Relaxed surfaces of Pd5Ag3Au4 (Pmm2)

Miller indices refer to the conventional cell with roughly a = 3.9 Å, b = 4.1 Å, c = 12.2 Å. A slab's termination, or an adsorbate's site, needn't be the most stable one. Unless it was free, the lattice is the bulk crystal's, which may come from another functional.

A (113) slab (15 Ag, 20 Au and 25 Pd atoms), relaxed in r2SCAN with the first 12 atoms held:
60
Lattice="5.6741 0 0 2.6859 14.8282 0 0 0 23.7245" pbc="T T F"
Pd 0.101 0.038 11.846
Au 2.938 0.043 11.85
Au 7.067 12.394 11.846
Ag 1.494 2.525 11.857
Ag 4.331 2.535 11.864
Au 2.887 5.017 11.872
Pd 5.725 5.027 11.879
Au 1.444 7.493 11.875
Pd 4.281 7.476 11.863
Ag 2.837 9.946 11.862
Pd 5.674 9.941 11.858
Pd 4.23 12.413 11.859
Au 4.263 0.815 7.194
Au 2.829 3.28 7.194
Pd 5.662 3.286 7.241
Ag 1.395 5.781 7.156
Ag 4.232 5.797 7.159
Au 2.781 8.279 7.207
Au 7.017 10.738 7.21
Ag 2.751 13.193 7.165
Pd 1.446 0.848 7.266
Pd 5.627 8.289 7.287
Pd 4.186 10.732 7.268
Pd 5.594 13.185 7.26
Pd 2.894 1.664 9.543
Au 5.723 1.667 9.546
Ag 1.44 4.171 9.526
Ag 4.281 4.165 9.526
Au 5.677 6.637 9.541
Pd 2.846 6.651 9.533
Pd 2.794 11.572 9.536
Ag 5.636 11.568 9.548
Au 4.183 14.013 9.527
Pd 7.035 14.035 9.537
Au 4.231 9.114 9.57
Pd 7.078 9.103 9.554
Au 4.278 10.771 14.149
Ag 1.544 0.895 14.196
Ag 4.376 0.888 14.196
Pd 2.923 3.399 14.192
Au 5.768 3.391 14.172
Pd 1.491 5.847 14.185
Au 4.318 5.871 14.196
Pd 2.886 8.305 14.184
Ag 5.729 8.32 14.17
Pd 7.111 10.786 14.165
Pd 5.663 13.241 14.184
Au 2.833 13.251 14.186
Pd 4.342 9.158 16.446
Au 2.985 1.779 16.542
Pd 5.823 1.77 16.472
Au 1.527 4.237 16.534
Pd 4.37 4.21 16.462
Pd 5.778 6.679 16.453
Au 7.178 9.154 16.501
Pd 2.885 11.603 16.45
Au 5.729 11.612 16.503
Ag 2.932 6.704 16.558
Ag 4.278 14.087 16.564
Ag 7.108 14.102 16.565

A (001) slab (3 Ag, 4 Au and 5 Pd atoms), relaxed in r2SCAN with the first 4 atoms held:
12
Lattice="3.9764 0 0 0 4.0477 0 0 0 24.5064" pbc="T T F"
Pd 0 0 11.224
Ag 1.988 2.024 11.231
Au 1.988 0 13.227
Pd 0 2.024 13.249
Au 0 0 7.2
Pd 1.988 2.024 7.263
Pd 1.988 0 9.223
Au 0 2.024 9.23
Pd 0 0 15.277
Au 1.988 2.024 15.256
Ag 1.988 0 17.274
Ag 0 2.024 17.278

A (112) slab (12 Ag, 16 Au and 20 Pd atoms), relaxed in r2SCAN with the first 20 atoms held:
48
Lattice="5.6741 0 0 -0.1008 13.4031 0 0 0 24.2537" pbc="T T F"
Ag 1.494 3.694 10.188
Ag 4.331 3.705 10.193
Pd 0.101 1.243 10.608
Au 2.938 1.249 10.611
Pd 1.444 12.232 11.046
Au 4.281 12.211 11.036
Ag 0.05 9.803 11.476
Pd 2.887 9.797 11.473
Pd 1.494 7.37 11.905
Au 4.331 7.389 11.914
Au 0.101 4.95 12.34
Pd 2.938 4.961 12.345
Ag 1.544 2.505 12.763
Ag 4.382 2.493 12.758
Au 0.151 0.048 13.181
Pd 2.988 0.042 13.178
Au 1.494 11.011 13.606
Pd 4.331 11.031 13.616
Pd 0.101 8.596 14.043
Ag 2.938 8.602 14.046
Pd 2.842 7.247 7.347
Au -0.018 7.267 7.299
Ag 1.444 4.835 7.584
Ag 4.28 4.824 7.578
Au 0.042 2.41 8.022
Pd 2.877 2.42 8.073
Au 1.479 0.007 8.443
Pd 4.334 0.05 8.505
Ag 2.853 11.027 8.837
Pd 0.005 11.038 8.937
Pd 4.284 8.633 9.314
Au 1.445 8.659 9.282
Pd 0.065 6.17 9.798
Au 2.892 6.15 9.801
Au 1.529 6.182 14.45
Pd 4.371 6.152 14.442
Pd 0.147 3.697 14.941
Au 2.985 3.678 14.967
Ag 1.587 1.259 15.397
Ag 4.434 1.271 15.397
Pd 0.099 12.229 15.72
Au 2.941 12.251 15.766
Pd 1.55 9.849 16.141
Au 4.389 9.854 16.197
Pd 2.988 7.455 16.547
Ag 0.147 7.485 16.651
Pd 1.585 5.074 16.911
Au 4.43 5.074 16.958

A (010) slab (9 Ag, 12 Au and 15 Pd atoms), relaxed in r2SCAN with the first 12 atoms held:
36
Lattice="3.9764 0 0 0 12.1432 0 0 0 24.5192" pbc="T T F"
Pd 0 0.005 11.248
Pd 1.988 2.02 11.248
Au 0 4.029 11.248
Ag 1.988 6.078 11.248
Pd 0 8.121 11.248
Au 1.988 10.145 11.248
Au 0 2 13.272
Pd 1.988 4.017 13.272
Ag 0 6.066 13.272
Au 1.988 8.115 13.272
Pd 0 10.123 13.272
Ag 1.988 12.142 13.272
Au 0 3.997 7.204
Ag 1.988 6.07 7.154
Au 1.988 10.181 7.197
Pd 1.988 2.002 7.277
Pd 0 8.183 7.261
Pd 0 12.142 7.265
Au 0 2 9.242
Pd 1.988 4.025 9.208
Ag 0 6.069 9.187
Au 1.988 8.107 9.214
Pd 0 10.126 9.236
Ag 1.988 12.138 9.246
Pd 0 0.003 15.307
Pd 1.988 2.015 15.286
Au 0 4.049 15.29
Ag 1.988 6.078 15.322
Pd 0 8.1 15.293
Au 1.988 10.151 15.284
Pd 1.988 3.992 17.237
Pd 0 10.085 17.229
Ag 1.988 0.001 17.327
Au 0 2.011 17.285
Au 1.988 8.114 17.3
Ag 0 6.075 17.376
